Relaxed structures from a DFT study of As on Ge's site next to P on Ge's site in Ge (Fd-3m); at the measured lattice

They can include metastable forms, forms that only their symmetry keeps from distorting, and reference structures, such as a clean host or a free molecule. Many lattices were held, and may come from another functional. Learned potentials proposed many of the starting structures, and made any amorphous part.

A supercell with the defect (1 As, 214 Ge and 1 P atoms), relaxed in r2SCAN:
216
Lattice="-16.9712 0.0001 0 -0.0001 16.9732 0 0 0 -16.9735" pbc="T T T"
Ge -16.264 0.699 -16.265
Ge -10.611 0.695 -16.274
Ge -4.957 0.704 -16.273
Ge -13.429 3.521 -16.262
Ge -7.767 3.537 -16.272
Ge -2.119 3.528 -16.265
Ge -16.253 6.345 -16.254
Ge -10.593 6.356 -16.261
Ge -4.931 6.374 -16.265
Ge -13.412 9.179 -16.252
Ge -7.773 9.191 -16.263
Ge -2.04 9.195 -16.268
Ge -16.262 11.937 -16.263
Ge -10.6 12.021 -16.266
Ge -4.929 11.997 -16.278
Ge -13.444 14.832 -16.263
Ge -2.093 14.824 -16.276
Ge -7.776 14.858 -16.275
Ge -6.353 2.124 -14.854
Ge -0.703 2.115 -14.853
Ge -3.525 4.951 -14.853
Ge -6.351 7.781 -14.853
Ge -9.186 10.607 -14.852
Ge -3.498 10.594 -14.869
Ge -12.017 13.429 -14.85
Ge -6.346 13.438 -14.874
Ge -0.689 13.396 -14.865
Ge -3.533 16.246 -14.875
Ge -14.849 16.255 -14.854
Ge -9.195 16.258 -14.857
Ge -12.013 2.108 -14.85
Ge -14.84 4.934 -14.844
Ge -9.177 4.945 -14.849
Ge -12.001 7.769 -14.842
Ge -0.678 7.765 -14.837
Ge -14.83 10.578 -14.837
Ge -7.783 0.709 -13.451
Ge -2.124 0.694 -13.451
Ge -7.767 12.025 -13.45
Ge -13.436 0.695 -13.436
Ge -16.261 3.522 -13.43
Ge -10.602 3.53 -13.437
Ge -4.945 3.538 -13.439
Ge -13.429 6.356 -13.429
Ge -7.766 6.363 -13.436
Ge -2.115 6.363 -13.436
Ge -16.252 9.181 -13.418
Ge -10.593 9.189 -13.428
Ge -4.932 9.193 -13.446
Ge -13.435 12.014 -13.435
Ge -2.118 12.015 -13.432
Ge -16.262 14.831 -13.446
Ge -10.609 14.847 -13.438
Ge -4.946 14.845 -13.445
Ge -14.846 2.109 -12.017
Ge -9.189 2.119 -12.024
Ge -3.531 2.118 -12.034
Ge -12.014 4.944 -12.016
Ge -6.355 4.949 -12.022
Ge -0.697 4.953 -12.026
Ge -14.84 7.771 -12.006
Ge -9.177 7.777 -12.017
Ge -3.525 7.779 -12.023
Ge -12.023 10.599 -12.026
Ge -6.352 10.611 -12.036
Ge -0.701 10.603 -12.017
Ge -14.847 13.429 -12.022
Ge -9.188 13.435 -12.032
Ge -3.533 13.435 -12.026
Ge -12.019 16.26 -12.022
Ge -6.367 16.268 -12.041
Ge -0.71 16.254 -12.036
Ge -16.273 0.696 -10.612
Ge -10.608 0.705 -10.608
Ge -4.957 0.709 -10.622
Ge -13.436 3.529 -10.602
Ge -7.778 3.536 -10.609
Ge -2.123 3.547 -10.62
Ge -16.261 6.357 -10.595
Ge -10.602 6.364 -10.603
Ge -4.946 6.365 -10.611
Ge -13.429 9.189 -10.594
Ge -7.767 9.199 -10.609
Ge -2.12 9.192 -10.601
Ge -16.265 12.02 -10.601
Ge -10.621 12.023 -10.619
Ge -4.951 12.023 -10.61
Ge -13.437 14.847 -10.61
Ge -2.124 14.85 -10.61
Ge -7.781 14.856 -10.619
Ge -12.02 2.118 -9.19
Ge -6.363 2.124 -9.197
Ge -0.709 2.138 -9.21
Ge -14.846 4.944 -9.181
Ge -9.189 4.951 -9.192
Ge -3.531 4.961 -9.192
Ge -12.013 7.777 -9.18
Ge -6.353 7.781 -9.197
Ge -0.703 7.78 -9.188
Ge -14.849 10.607 -9.188
Ge -9.209 10.61 -9.212
Ge -3.537 10.61 -9.194
Ge -12.03 13.436 -9.19
Ge -6.369 13.444 -9.206
Ge -0.709 13.439 -9.193
Ge -14.853 16.26 -9.199
Ge -9.194 16.267 -9.196
Ge -3.541 16.274 -9.208
Ge -13.451 0.71 -7.782
Ge -7.781 0.708 -7.781
Ge -2.132 0.736 -7.808
Ge -16.273 3.54 -7.768
Ge -10.608 3.536 -7.778
Ge -4.958 3.55 -7.782
Ge -13.436 6.364 -7.768
Ge -7.784 6.378 -7.782
Ge -2.124 6.378 -7.767
Ge -16.264 9.192 -7.772
Ge -10.611 9.201 -7.767
Ge -4.957 9.2 -7.777
Ge -13.45 12.025 -7.767
Ge -7.81 12.031 -7.809
Ge -2.135 12.034 -7.779
Ge -16.273 14.858 -7.778
Ge -10.621 14.858 -7.78
Ge -4.954 14.855 -7.789
Ge -14.853 2.127 -6.358
Ge -9.194 2.125 -6.366
Ge -3.541 2.135 -6.374
Ge -12.018 4.95 -6.359
Ge -6.367 4.969 -6.368
Ge -0.71 4.964 -6.354
Ge -14.849 7.781 -6.354
Ge -9.194 7.785 -6.356
Ge -12.034 10.613 -6.354
Ge -6.405 10.618 -6.41
Ge -0.714 10.613 -6.375
Ge -9.204 13.445 -6.372
Ge -3.543 13.45 -6.362
Ge -12.041 16.268 -6.367
Ge -6.366 16.269 -6.368
Ge -0.715 16.308 -6.407
Ge -3.533 7.802 -6.346
Ge -14.873 13.436 -6.347
Ge -16.273 0.706 -4.957
Ge -10.621 0.708 -4.957
Ge -4.954 0.717 -4.955
Ge -7.782 3.548 -4.956
Ge -7.776 9.203 -4.956
Ge -4.993 12.013 -4.996
Ge -7.787 14.853 -4.952
Ge -2.108 14.896 -4.994
Ge -13.437 3.538 -4.946
Ge -2.124 3.538 -4.95
Ge -16.262 6.374 -4.931
Ge -10.609 6.366 -4.946
Ge -4.946 6.373 -4.944
Ge -13.444 9.191 -4.931
Ge -2.093 9.203 -4.923
Ge -16.279 11.993 -4.926
Ge -10.611 12.025 -4.95
Ge -13.447 14.845 -4.943
Ge -3.57 10.627 -3.571
Ge -0.726 13.468 -3.567
Ge -12.03 2.119 -3.535
Ge -6.37 2.134 -3.543
Ge -0.709 2.121 -3.538
Ge -14.847 4.95 -3.528
Ge -9.188 4.96 -3.534
Ge -3.533 4.953 -3.534
Ge -12.017 7.779 -3.527
Ge -6.346 7.802 -3.536
Ge -0.69 7.793 -3.496
Ge -14.863 10.592 -3.5
Ge -9.189 10.613 -3.54
Ge -12.024 13.435 -3.533
Ge -6.356 13.447 -3.546
Ge -14.874 16.249 -3.535
Ge -9.204 16.274 -3.544
Ge -3.544 16.263 -3.55
P -2.763 12.658 -2.757
Ge -13.451 0.695 -2.124
Ge -7.811 0.737 -2.131
Ge -2.135 0.707 -2.133
Ge -16.265 3.529 -2.119
Ge -10.621 3.547 -2.122
Ge -4.951 3.538 -2.122
Ge -13.435 6.363 -2.113
Ge -7.767 6.378 -2.124
Ge -2.118 6.36 -2.115
Ge -10.599 9.194 -2.119
Ge -4.929 9.206 -2.096
Ge -13.435 12.016 -2.115
Ge -7.778 12.035 -2.134
Ge -16.279 14.827 -2.091
Ge -10.611 14.851 -2.123
Ge -4.993 14.897 -2.112
Ge -16.263 9.191 -2.037
As -0.8 10.708 -0.807
Ge -14.85 2.116 -0.706
Ge -9.208 2.14 -0.709
Ge -3.537 2.121 -0.709
Ge -0.701 4.945 -0.703
Ge -12.023 4.954 -0.698
Ge -6.352 4.964 -0.71
Ge -14.83 7.765 -0.677
Ge -9.185 7.781 -0.705
Ge -3.498 7.796 -0.694
Ge -12.013 10.605 -0.703
Ge -6.375 10.614 -0.713
Ge -14.863 13.401 -0.691
Ge -9.19 13.441 -0.711
Ge -3.57 13.472 -0.725
Ge -12.034 16.255 -0.711
Ge -6.406 16.312 -0.717
Ge -0.715 16.276 -0.712
